Relaxed structures: Pnma AlO2H(100) on I-42d ZnCN2(100)

4 cells of AlO2H(100) on 1 of ZnCN2(100), with [010] along [001]; the film is strained by −0.3% and −3.9% in the plane and +1.4% along its normal. The learned potential PET-MAD placed the film on the substrate, for up to three pairs of terminations. DFT then relaxed up to 6 Å on each side of the interface, with the rest of the substrate held and the rest of the film rigid, and the same atoms of each slab alone.

The interface (32 Al, 20 C, 32 H, 40 N, 64 O and 20 Zn atoms), relaxed in r2SCAN+rVV10:
208
Lattice="5.4492 0 0 0 8.6927 0 0 0 56" pbc="T T F"
N 1.839 4.69 6.954
C 0.747 4.885 7.386
Zn 3.452 4.082 7.707
N 5.048 5.148 7.816
N 3.368 2.524 8.813
C 2.213 2.099 9.05
N 1.129 1.661 9.267
Zn 4.955 6.158 9.436
Zn 4.859 2.085 9.963
C 2.121 6.527 10.201
N 1.005 7.024 10.249
N 3.218 6.002 10.251
N 5.037 3.784 11.204
N 4.534 0.599 11.298
C 0.687 3.777 11.74
C 3.432 0.566 11.819
Zn 3.415 4.7 11.846
Zn 0.716 8.321 11.793
N 2.33 0.595 12.345
N 1.787 3.708 12.268
N 3.653 6.011 13.334
N 0.433 7.028 13.334
C 4.768 6.519 13.371
Zn 2.043 2.173 13.558
Zn 2.043 6.519 14.348
C 4.768 2.173 14.535
N 0.433 1.665 14.571
N 3.653 2.682 14.571
N 1.796 4.965 15.618
N 2.291 8.074 15.618
Zn 0.681 0.395 16.126
Zn 3.406 3.951 16.126
C 0.681 4.928 16.126
C 3.406 8.111 16.126
N 5.016 4.965 16.634
N 4.52 8.074 16.634
N 0.929 1.665 17.681
C 2.043 2.173 17.717
N 3.158 2.682 17.681
Zn 4.768 6.519 17.904
Zn 4.768 2.173 18.694
N 3.158 6.011 18.918
C 2.043 6.519 18.881
N 0.929 7.028 18.918
N 4.52 0.618 19.964
N 5.016 3.728 19.964
C 3.406 0.582 20.472
C 0.681 3.764 20.472
Zn 3.406 4.741 20.472
Zn 0.681 8.298 20.472
N 2.291 0.618 20.981
N 1.796 3.728 20.981
N 3.653 6.011 22.027
N 0.433 7.028 22.027
C 4.768 6.519 22.063
Zn 2.043 2.173 22.251
Zn 2.043 6.519 23.04
C 4.768 2.173 23.228
N 0.433 1.665 23.264
N 3.653 2.682 23.264
N 1.784 4.975 24.315
N 2.327 8.1 24.259
Zn 0.714 0.376 24.812
Zn 3.405 3.986 24.765
C 0.686 4.891 24.848
C 3.437 8.117 24.773
N 4.549 8.068 25.278
N 5.042 4.873 25.401
N 3.2 2.676 26.347
N 0.972 1.679 26.356
C 2.096 2.166 26.404
Zn 4.85 6.586 26.624
Zn 4.922 2.581 27.162
N 1.073 7.01 27.417
C 2.168 6.558 27.544
N 3.33 6.118 27.71
N 5.192 3.601 28.775
Zn 3.603 4.765 29.035
C 0.936 3.648 29.137
N 2.067 3.603 29.551
H 3.34 1.919 30.431
H 0.751 1.984 30.595
O 3.417 1.039 30.82
O 0.704 1.055 30.842
O 3.473 5.58 30.92
O 0.684 5.589 30.984
H 3.479 6.55 31.095
H 0.682 6.549 31.175
Al 2.065 0.363 31.877
Al 4.788 0.386 31.877
Al 2.056 4.674 31.85
Al 4.818 4.72 31.977
O 0.704 3.578 32.346
O 3.444 3.612 32.336
O 0.7 7.926 32.33
O 3.435 7.91 32.309
O 2.075 1.428 33.343
O 4.789 1.434 33.347
O 2.075 5.777 33.346
O 4.794 5.791 33.404
Al 0.709 2.526 33.838
Al 3.431 2.542 33.825
Al 0.716 6.879 33.853
Al 3.427 6.879 33.855
H 2.07 4.53 34.35
H 2.073 0.192 34.364
H 4.793 0.194 34.377
H 4.796 4.532 34.408
O 2.07 3.588 34.697
O 4.796 3.583 34.713
O 2.072 7.941 34.701
O 4.794 7.944 34.707
O 0.709 1.839 35.737
O 3.434 1.839 35.737
O 0.709 6.185 35.737
O 3.434 6.185 35.737
H 0.711 0.911 36.11
H 3.436 0.911 36.11
H 0.711 5.257 36.11
H 3.436 5.257 36.11
Al 2.071 2.914 36.578
Al 4.796 2.914 36.578
Al 2.071 7.261 36.578
Al 4.796 7.261 36.578
O 0.709 4.004 37.107
O 3.434 4.004 37.107
O 0.709 8.35 37.107
O 3.434 8.35 37.107
O 2.069 1.831 38.096
O 4.794 1.831 38.096
O 2.069 6.178 38.096
O 4.794 6.178 38.096
Al 0.707 0.744 38.623
Al 3.432 0.744 38.623
Al 0.707 5.09 38.623
Al 3.432 5.09 38.623
H 2.07 3.092 39.09
H 4.795 3.092 39.09
H 2.07 7.438 39.09
H 4.795 7.438 39.09
O 2.069 4.02 39.464
O 4.793 4.02 39.464
O 2.069 8.366 39.464
O 4.793 8.366 39.464
O 0.711 1.418 40.495
O 3.436 1.418 40.495
O 0.711 5.764 40.495
O 3.436 5.764 40.495
H 0.711 2.348 40.86
H 3.436 2.348 40.86
H 0.711 6.694 40.86
H 3.436 6.694 40.86
Al 2.073 0.342 41.335
Al 4.797 0.342 41.335
Al 2.073 4.689 41.335
Al 4.797 4.689 41.335
O 0.71 3.598 41.856
O 3.435 3.598 41.856
O 0.71 7.945 41.856
O 3.435 7.945 41.856
O 2.073 1.423 42.854
O 4.797 1.423 42.854
O 2.073 5.77 42.854
O 4.797 5.77 42.854
Al 0.71 2.516 43.373
Al 3.435 2.516 43.373
Al 0.71 6.862 43.373
Al 3.435 6.862 43.373
H 2.072 0.166 43.836
H 4.796 0.166 43.836
H 2.072 4.513 43.836
H 4.796 4.513 43.836
O 2.073 3.588 44.213
O 4.797 3.588 44.213
O 2.073 7.934 44.213
O 4.797 7.934 44.213
O 0.71 1.841 45.256
O 3.435 1.841 45.256
O 0.71 6.188 45.256
O 3.435 6.188 45.256
H 0.709 0.898 45.592
H 3.433 0.898 45.592
H 0.709 5.244 45.592
H 3.433 5.244 45.592
Al 2.072 2.9 46.11
Al 4.797 2.9 46.11
Al 2.072 7.247 46.11
Al 4.797 7.247 46.11
O 0.711 4.004 46.581
O 3.435 4.004 46.581
O 0.711 8.35 46.581
O 3.435 8.35 46.581
O 2.071 1.867 47.638
O 4.796 1.867 47.638
O 2.071 6.213 47.638
O 4.796 6.213 47.638
Al 0.71 0.716 48.044
Al 3.434 0.716 48.044
Al 0.71 5.062 48.044
Al 3.434 5.062 48.044
H 2.073 3.336 49.057
H 4.797 3.336 49.057
O 2.072 4.304 49.057
O 4.797 4.304 49.057
H 2.073 7.682 49.057
H 4.797 7.682 49.057
O 2.072 8.651 49.057
O 4.797 8.651 49.057

The strained slab of Pnma AlO2H(100) alone (32 Al, 32 H and 64 O atoms), relaxed in r2SCAN+rVV10:
128
Lattice="5.4492 0 0 0 8.6927 0 0 0 32" pbc="T T F"
H 4.686 0.05 6.66
H 4.686 4.397 6.663
O 4.686 3.522 7.055
O 4.686 7.868 7.054
O 1.962 3.715 7.175
O 1.962 8.062 7.174
H 1.962 0.334 7.312
H 1.962 4.681 7.313
Al 0.599 2.898 8.152
Al 3.324 2.897 8.152
Al 0.599 7.244 8.151
Al 3.324 7.243 8.152
O 1.961 1.748 8.55
O 1.961 6.094 8.549
O 4.687 1.781 8.611
O 4.686 6.127 8.611
O 0.599 3.966 9.61
O 3.325 3.966 9.611
O 0.598 8.312 9.61
O 3.325 8.312 9.61
Al 1.961 0.716 10.094
Al 4.686 0.72 10.091
Al 1.962 5.063 10.094
Al 4.687 5.066 10.091
H 0.597 2.719 10.629
H 3.326 2.718 10.628
H 0.597 7.066 10.629
H 3.328 7.065 10.628
O 0.605 1.775 10.955
O 3.319 1.774 10.956
O 0.605 6.121 10.956
O 3.32 6.121 10.956
O 1.962 0.023 11.987
O 4.686 0.023 11.987
O 1.962 4.369 11.987
O 4.686 4.369 11.987
H 1.964 3.441 12.36
H 4.689 3.441 12.36
H 1.964 7.788 12.36
H 4.689 7.788 12.36
Al 0.599 1.098 12.829
Al 3.324 1.098 12.829
Al 0.599 5.445 12.829
Al 3.324 5.445 12.829
O 1.962 2.188 13.357
O 4.686 2.188 13.357
O 1.962 6.534 13.357
O 4.686 6.534 13.357
O 0.597 0.015 14.346
O 3.322 0.015 14.346
O 0.597 4.362 14.346
O 3.322 4.362 14.346
Al 1.96 3.274 14.873
Al 4.684 3.274 14.873
Al 1.96 7.621 14.873
Al 4.684 7.621 14.873
H 0.598 1.276 15.34
H 3.323 1.276 15.34
H 0.598 5.622 15.34
H 3.323 5.622 15.34
O 0.597 2.204 15.714
O 3.321 2.204 15.714
O 0.597 6.55 15.714
O 3.321 6.55 15.714
O 1.964 3.948 16.745
O 4.688 3.948 16.745
O 1.964 8.294 16.745
O 4.688 8.294 16.745
H 1.964 0.532 17.11
H 4.688 0.532 17.11
H 1.964 4.878 17.11
H 4.688 4.878 17.11
Al 0.601 2.873 17.585
Al 3.325 2.873 17.585
Al 0.601 7.219 17.585
Al 3.325 7.219 17.585
O 1.963 1.782 18.107
O 4.687 1.782 18.107
O 1.963 6.129 18.107
O 4.687 6.129 18.107
O 0.601 3.954 19.104
O 3.325 3.954 19.104
O 0.601 8.3 19.104
O 3.325 8.3 19.104
Al 1.963 0.7 19.623
Al 4.688 0.7 19.623
Al 1.963 5.046 19.623
Al 4.688 5.046 19.623
H 0.6 2.697 20.086
H 3.325 2.697 20.086
H 0.6 7.043 20.086
H 3.325 7.043 20.086
O 0.601 1.772 20.463
O 3.325 1.772 20.463
O 0.601 6.118 20.463
O 3.325 6.118 20.463
O 1.963 0.025 21.506
O 4.687 0.025 21.506
O 1.963 4.372 21.506
O 4.687 4.372 21.506
H 1.961 3.428 21.842
H 4.686 3.428 21.842
H 1.961 7.774 21.842
H 4.686 7.774 21.842
Al 0.601 1.084 22.36
Al 3.325 1.084 22.36
Al 0.601 5.431 22.36
Al 3.325 5.431 22.36
O 1.963 2.188 22.831
O 4.688 2.188 22.831
O 1.963 6.534 22.831
O 4.688 6.534 22.831
O 0.6 0.051 23.889
O 3.324 0.051 23.889
O 0.6 4.397 23.889
O 3.324 4.397 23.889
Al 1.962 3.246 24.294
Al 4.687 3.246 24.294
Al 1.962 7.593 24.294
Al 4.687 7.593 24.294
H 0.601 1.52 25.307
H 3.325 1.52 25.307
O 0.6 2.488 25.307
O 3.325 2.488 25.307
H 0.601 5.866 25.307
H 3.325 5.866 25.307
O 0.6 6.835 25.307
O 3.325 6.835 25.307

The interface (32 Al, 20 C, 32 H, 40 N, 64 O and 20 Zn atoms), relaxed in r2SCAN+rVV10:
208
Lattice="5.4492 0 0 0 8.6927 0 0 0 56" pbc="T T F"
N 0.304 1.459 7.587
C 4.766 2.172 7.575
N 3.779 2.885 7.606
Zn 2.032 2.195 7.745
N 2.441 0.159 8.74
N 1.641 4.176 8.743
C 0.643 4.594 9.285
C 3.441 8.445 9.284
Zn 0.622 0.336 9.375
Zn 3.465 4.012 9.395
N 5.055 4.994 9.809
N 4.485 8.055 9.806
N 0.913 1.716 10.868
C 2.043 2.175 10.914
N 3.174 2.633 10.877
Zn 4.767 6.527 11.042
Zn 4.771 2.173 11.908
C 2.044 6.518 12.035
N 3.147 5.99 12.06
N 0.941 7.046 12.066
N 4.52 0.618 13.135
N 5.016 3.728 13.135
C 3.406 0.582 13.643
C 0.681 3.764 13.643
Zn 3.406 4.741 13.643
Zn 0.681 8.298 13.643
N 2.291 0.618 14.152
N 1.796 3.728 14.152
N 3.653 6.011 15.198
C 4.768 6.519 15.235
N 0.433 7.028 15.198
Zn 2.043 2.173 15.422
Zn 2.043 6.519 16.212
N 0.433 1.665 16.435
C 4.768 2.173 16.399
N 3.653 2.682 16.435
N 1.796 4.965 17.481
N 2.291 8.074 17.481
Zn 0.681 0.395 17.99
Zn 3.406 3.951 17.99
C 0.681 4.928 17.99
C 3.406 8.111 17.99
N 5.016 4.965 18.498
N 4.52 8.074 18.498
N 0.929 1.665 19.545
N 3.158 2.682 19.545
C 2.043 2.173 19.581
Zn 4.768 6.519 19.768
Zn 4.768 2.173 20.558
C 2.043 6.519 20.745
N 3.158 6.011 20.781
N 0.929 7.028 20.781
N 4.52 0.618 21.828
N 5.016 3.728 21.828
C 3.406 0.582 22.336
C 0.681 3.764 22.336
Zn 3.406 4.741 22.336
Zn 0.681 8.298 22.336
N 2.291 0.618 22.844
N 1.796 3.728 22.844
N 3.673 6.02 23.916
C 4.783 6.541 23.946
N 0.438 7.067 23.914
Zn 2.063 2.155 24.091
N 3.759 2.709 24.896
Zn 2.085 6.681 24.939
C 4.855 2.182 25.018
N 0.511 1.696 25.206
N 1.814 5.064 26.122
N 2.369 8.141 26.237
Zn 3.421 4.031 26.335
C 0.747 4.81 26.655
Zn 0.725 0.368 26.756
C 3.477 8.188 26.795
N 5.124 4.574 27.198
N 4.553 8.202 27.342
N 3.231 2.595 27.876
C 2.147 2.154 28.154
N 1.027 1.668 28.378
Zn 5.048 2.997 28.436
H 4.645 8.079 29.181
H 1.854 0.063 29.72
O 1.938 7.894 30.147
O 4.669 7.884 30.144
O 4.718 3.738 30.295
O 1.967 3.755 30.365
H 4.721 4.715 30.445
H 1.962 4.718 30.549
Al 0.583 7.244 31.206
Al 3.318 7.252 31.203
Al 0.635 2.884 31.345
Al 3.317 2.896 31.33
O 1.977 1.765 31.73
O 4.695 1.81 31.724
O 1.959 6.112 31.686
O 4.682 6.094 31.7
O 0.594 8.306 32.686
O 3.331 8.304 32.689
O 0.603 3.981 32.766
O 3.33 3.981 32.759
Al 1.965 0.694 33.202
Al 4.688 0.713 33.189
Al 1.966 5.086 33.226
Al 4.689 5.078 33.237
H 0.599 7.077 33.732
H 3.333 7.072 33.726
H 0.605 2.706 33.772
H 3.326 2.707 33.771
O 0.603 1.757 34.077
O 3.328 1.759 34.078
O 0.603 6.138 34.078
O 3.325 6.136 34.08
O 1.963 0.021 35.108
O 4.687 0.021 35.108
O 1.963 4.368 35.108
O 4.687 4.368 35.108
H 1.965 3.44 35.481
H 4.69 3.44 35.481
H 1.965 7.786 35.481
H 4.69 7.786 35.481
Al 0.601 1.096 35.95
Al 3.325 1.096 35.95
Al 0.601 5.443 35.95
Al 3.325 5.443 35.95
O 1.963 2.186 36.478
O 4.688 2.186 36.478
O 1.963 6.533 36.478
O 4.688 6.533 36.478
O 0.599 0.014 37.467
O 3.323 0.014 37.467
O 0.599 4.36 37.467
O 3.323 4.36 37.467
Al 1.961 3.273 37.994
Al 4.686 3.273 37.994
Al 1.961 7.619 37.994
Al 4.686 7.619 37.994
H 0.599 1.274 38.461
H 3.324 1.274 38.461
H 0.599 5.62 38.461
H 3.324 5.62 38.461
O 0.598 2.202 38.835
O 3.323 2.202 38.835
O 0.598 6.548 38.835
O 3.323 6.548 38.835
O 1.965 3.946 39.866
O 4.689 3.946 39.866
O 1.965 8.293 39.866
O 4.689 8.293 39.866
H 1.965 0.53 40.231
H 4.69 0.53 40.231
H 1.965 4.877 40.231
H 4.69 4.877 40.231
Al 0.602 2.871 40.706
Al 3.327 2.871 40.706
Al 0.602 7.217 40.706
Al 3.327 7.217 40.706
O 1.964 1.78 41.228
O 4.688 1.78 41.228
O 1.964 6.127 41.228
O 4.688 6.127 41.228
O 0.602 3.952 42.225
O 3.326 3.952 42.225
O 0.602 8.298 42.225
O 3.326 8.298 42.225
Al 1.964 0.698 42.744
Al 4.689 0.698 42.744
Al 1.964 5.044 42.744
Al 4.689 5.044 42.744
H 0.601 2.695 43.207
H 3.326 2.695 43.207
H 0.601 7.042 43.207
H 3.326 7.042 43.207
O 0.602 1.77 43.584
O 3.326 1.77 43.584
O 0.602 6.117 43.584
O 3.326 6.117 43.584
O 1.964 0.024 44.627
O 4.688 0.024 44.627
O 1.964 4.37 44.627
O 4.688 4.37 44.627
H 1.962 3.426 44.963
H 4.687 3.426 44.963
H 1.962 7.773 44.963
H 4.687 7.773 44.963
Al 0.602 1.083 45.481
Al 3.326 1.083 45.481
Al 0.602 5.429 45.481
Al 3.326 5.429 45.481
O 1.965 2.186 45.952
O 4.689 2.186 45.952
O 1.965 6.533 45.952
O 4.689 6.533 45.952
O 0.601 0.049 47.01
O 3.325 0.049 47.01
O 0.601 4.395 47.01
O 3.325 4.395 47.01
Al 1.964 3.245 47.415
Al 4.688 3.245 47.415
Al 1.964 7.591 47.415
Al 4.688 7.591 47.415
H 0.602 1.518 48.428
H 3.326 1.518 48.428
O 0.601 2.487 48.428
O 3.326 2.487 48.428
H 0.602 5.865 48.428
H 3.326 5.865 48.428
O 0.601 6.833 48.428
O 3.326 6.833 48.428
